Relaxed structures: Pt(111) on Sr2TiO4(001) (K2NiF4 structure)

The metal film is strained to fit the substrate, and the learned potential PET-MAD placed it. DFT then relaxed the substrate's upper half and the film's two nearest planes, with the rest of the film rigid.

The interface (40 O, 48 Pt, 20 Sr and 10 Ti atoms), relaxed in r2SCAN+rVV10:
118
Lattice="3.875 3.875 0 -7.7499 11.6249 0 0 0 31.2816" pbc="T T F"
O 0.001 0.003 5.5
O 0.001 3.878 5.5
O -3.874 7.753 5.5
O 0.001 7.753 5.5
O -3.874 11.628 5.5
Sr 1.934 1.934 5.659
Sr -1.941 5.809 5.659
Sr 1.934 5.809 5.659
Sr -5.816 9.684 5.659
Sr -1.941 9.684 5.659
Ti -0.001 3.873 7.447
Ti 3.874 3.873 7.447
Ti -3.876 7.748 7.447
Ti -0.001 7.748 7.447
Ti -3.876 11.623 7.447
O -0.004 1.936 7.457
O -1.939 3.872 7.456
O 1.936 3.872 7.456
O -0.004 5.811 7.457
O -1.939 7.747 7.456
O -3.879 9.686 7.457
O -0.004 9.686 7.457
O -5.814 11.622 7.456
O -1.939 11.622 7.456
O -3.879 13.561 7.457
Sr 1.938 1.937 9.307
Sr -1.937 5.812 9.307
Sr 1.938 5.812 9.307
Sr -5.812 9.687 9.307
Sr -1.937 9.687 9.307
O 0 0 9.466
O 0 3.875 9.466
O -3.875 7.75 9.466
O 0 7.75 9.466
O -3.875 11.625 9.466
O 1.938 5.809 11.743
O -1.999 5.847 11.756
O -5.77 9.624 11.812
O -1.99 9.757 11.81
O -5.753 13.535 11.761
Sr 0.001 3.874 11.926
Sr 3.823 3.926 11.933
Sr -3.841 7.697 11.933
Sr 0.047 7.7 11.931
Sr -3.912 11.68 11.936
O 0.006 1.937 13.736
O -1.943 3.88 13.737
O -0.009 5.815 13.732
Ti -5.806 9.706 13.683
Ti -1.951 9.673 13.686
Ti 1.92 1.962 13.805
O 1.939 3.872 13.751
Ti -1.922 5.788 13.796
Ti 1.936 5.814 13.802
O -1.962 7.777 13.751
O -0.049 9.68 13.795
O -5.793 11.601 13.752
O -3.832 13.572 13.806
O -3.88 9.688 13.856
O -1.942 11.628 13.908
Sr -3.863 7.674 15.597
Sr -3.892 11.7 15.621
Sr 0 0.027 15.684
Sr -0.004 3.877 15.689
O -1.939 5.832 15.662
O 1.935 5.822 15.668
Sr -0.004 7.729 15.681
O -5.819 13.534 15.674
O -1.93 9.565 15.954
O -5.826 9.839 15.974
Pt -2.536 9.42 17.921
Pt -5.263 9.942 17.96
Pt -0.657 1.646 18.649
Pt -1.95 6.833 18.609
Pt -4.565 7.438 18.632
Pt -5.832 12.595 18.59
Pt 1.29 3.573 18.676
Pt -1.302 4.251 18.674
Pt 0.642 6.174 18.66
Pt -0.021 8.78 18.719
Pt -3.271 11.918 18.691
Pt -3.881 14.517 18.711
Pt -3.895 9.446 20.233
Pt 0.576 0.907 21.017
Pt -0.766 6.118 21.03
Pt -3.351 6.796 21.028
Pt -1.467 8.705 21.031
Pt -6.434 9.947 21.004
Pt -4.591 11.905 21.044
Pt 2.512 2.862 21.07
Pt -0.1 3.508 21.053
Pt -2.702 4.172 21.07
Pt 1.84 5.448 21.057
Pt -2.027 11.271 21.08
Pt 1.096 2.791 23.394
Pt -1.487 3.437 23.394
Pt 3.033 4.728 23.394
Pt 0.45 5.374 23.394
Pt -2.133 6.02 23.394
Pt -0.196 7.957 23.394
Pt -2.779 8.603 23.394
Pt -5.362 9.249 23.394
Pt -0.842 10.541 23.394
Pt -3.425 11.186 23.394
Pt -6.008 11.832 23.394
Pt -4.071 13.77 23.394
Pt -0.411 2.36 25.661
Pt 1.526 4.298 25.661
Pt -1.057 4.943 25.661
Pt -3.64 5.589 25.661
Pt 0.881 6.881 25.661
Pt -1.703 7.527 25.661
Pt -4.286 8.173 25.661
Pt -2.348 10.11 25.661
Pt -4.932 10.756 25.661
Pt -7.515 11.402 25.661
Pt -2.994 12.693 25.661
Pt -5.578 13.339 25.661

The strained film alone (48 Pt atoms), relaxed in r2SCAN+rVV10:
48
Lattice="3.875 3.875 0 -7.7499 11.6249 0 0 0 31.2816" pbc="T T F"
Pt -0.64 1.544 18.639
Pt 1.297 3.481 18.636
Pt -1.288 4.128 18.637
Pt 0.65 6.066 18.637
Pt -1.933 6.712 18.635
Pt -4.513 7.361 18.625
Pt -0.001 8.649 18.632
Pt -2.581 9.294 18.637
Pt -5.16 9.944 18.643
Pt -3.221 11.878 18.626
Pt -5.806 12.523 18.638
Pt -3.866 14.461 18.631
Pt 0.55 0.85 21.03
Pt 2.489 2.786 21.027
Pt -0.096 3.432 21.029
Pt -2.682 4.078 21.026
Pt 1.841 5.37 21.029
Pt -0.743 6.014 21.029
Pt -3.327 6.658 21.025
Pt -1.389 8.597 21.038
Pt -3.973 9.242 21.02
Pt -6.555 9.891 21.035
Pt -2.033 11.183 21.023
Pt -4.615 11.829 21.028
Pt 1.096 2.791 23.394
Pt -1.487 3.437 23.394
Pt 3.033 4.728 23.394
Pt 0.45 5.374 23.394
Pt -2.133 6.02 23.394
Pt -0.196 7.957 23.394
Pt -2.779 8.603 23.394
Pt -5.362 9.249 23.394
Pt -0.842 10.541 23.394
Pt -3.425 11.186 23.394
Pt -6.008 11.832 23.394
Pt -4.071 13.77 23.394
Pt -0.411 2.36 25.661
Pt 1.526 4.298 25.661
Pt -1.057 4.943 25.661
Pt -3.64 5.589 25.661
Pt 0.881 6.881 25.661
Pt -1.703 7.527 25.661
Pt -4.286 8.173 25.661
Pt -2.348 10.11 25.661
Pt -4.932 10.756 25.661
Pt -7.515 11.402 25.661
Pt -2.994 12.693 25.661
Pt -5.578 13.339 25.661

The substrate's slab alone (40 O, 20 Sr and 10 Ti atoms), relaxed in r2SCAN+rVV10:
70
Lattice="3.875 3.875 0 -7.7499 11.6249 0 0 0 31.2816" pbc="T T F"
O 0.001 0.003 5.5
O 0.001 3.878 5.5
O -3.874 7.753 5.5
O 0.001 7.753 5.5
O -3.874 11.628 5.5
Sr 1.934 1.934 5.659
Sr -1.941 5.809 5.659
Sr 1.934 5.809 5.659
Sr -5.816 9.684 5.659
Sr -1.941 9.684 5.659
Ti -0.001 3.873 7.447
Ti 3.874 3.873 7.447
Ti -3.876 7.748 7.447
Ti -0.001 7.748 7.447
Ti -3.876 11.623 7.447
O -0.004 1.936 7.457
O -1.939 3.872 7.456
O 1.936 3.872 7.456
O -0.004 5.811 7.457
O -1.939 7.747 7.456
O -3.879 9.686 7.457
O -0.004 9.686 7.457
O -5.814 11.622 7.456
O -1.939 11.622 7.456
O -3.879 13.561 7.457
Sr 1.938 1.937 9.307
Sr -1.937 5.812 9.307
Sr 1.938 5.812 9.307
Sr -5.812 9.687 9.307
Sr -1.937 9.687 9.307
O 0 0 9.466
O 0 3.875 9.466
O -3.875 7.75 9.466
O 0 7.75 9.466
O -3.875 11.625 9.466
O 1.937 1.938 11.768
O -1.938 5.813 11.768
O 1.937 5.813 11.768
O -5.813 9.688 11.768
O -1.938 9.688 11.768
Sr 0 0 11.917
Sr 0 3.875 11.917
Sr -3.875 7.75 11.917
Sr 0 7.75 11.917
Sr -3.875 11.625 11.917
O 0 1.938 13.768
Ti 1.938 1.937 13.778
O -1.938 3.876 13.768
O 1.937 3.875 13.768
O -3.875 5.813 13.768
Ti -1.937 5.812 13.778
O 0 5.813 13.768
Ti 1.938 5.812 13.778
O -1.938 7.75 13.768
Ti -5.812 9.687 13.778
O -3.875 9.688 13.768
Ti -1.937 9.687 13.778
O -5.813 11.625 13.768
O -1.938 11.625 13.768
O -3.875 13.562 13.768
Sr 0 -0.001 15.554
Sr 0 3.874 15.554
Sr -3.875 7.749 15.554
Sr 0 7.749 15.554
Sr -3.875 11.624 15.554
O 1.937 1.939 15.723
O -1.938 5.814 15.723
O 1.937 5.814 15.723
O -5.813 9.689 15.723
O -1.938 9.689 15.723

The strained film alone (48 Pt atoms), relaxed in r2SCAN+rVV10:
48
Lattice="3.875 3.875 0 -7.7499 11.6249 0 0 0 31.2816" pbc="T T F"
Pt -0.526 1.55 17.762
Pt 1.411 3.487 17.762
Pt -1.172 4.133 17.762
Pt 0.765 6.071 17.762
Pt -1.818 6.716 17.762
Pt -4.401 7.362 17.762
Pt 0.12 8.654 17.762
Pt -2.464 9.3 17.762
Pt -5.047 9.945 17.762
Pt -3.109 11.883 17.762
Pt -5.693 12.529 17.762
Pt -3.755 14.466 17.762
Pt -0.111 3.07 20.13
Pt 1.827 5.007 20.13
Pt -0.756 5.653 20.13
Pt -3.34 6.299 20.13
Pt 1.181 7.59 20.13
Pt -1.402 8.236 20.13
Pt -3.985 8.882 20.13
Pt -2.048 10.819 20.13
Pt -4.631 11.465 20.13
Pt -7.215 12.111 20.13
Pt -2.694 13.403 20.13
Pt -5.277 14.049 20.13
Pt 0.945 2.022 22.474
Pt -1.638 2.668 22.474
Pt 2.883 3.96 22.474
Pt 0.299 4.606 22.474
Pt -2.284 5.251 22.474
Pt -0.346 7.189 22.474
Pt -2.93 7.835 22.474
Pt -5.513 8.481 22.474
Pt -0.992 9.772 22.474
Pt -3.576 10.418 22.474
Pt -6.159 11.064 22.474
Pt -4.221 13.001 22.474
Pt -0.562 1.592 24.741
Pt 1.376 3.529 24.741
Pt -1.207 4.175 24.741
Pt 0.73 6.112 24.741
Pt -1.853 6.758 24.741
Pt -4.437 7.404 24.741
Pt 0.084 8.696 24.741
Pt -2.499 9.342 24.741
Pt -5.082 9.987 24.741
Pt -3.145 11.925 24.741
Pt -5.728 12.571 24.741
Pt -3.791 14.508 24.741
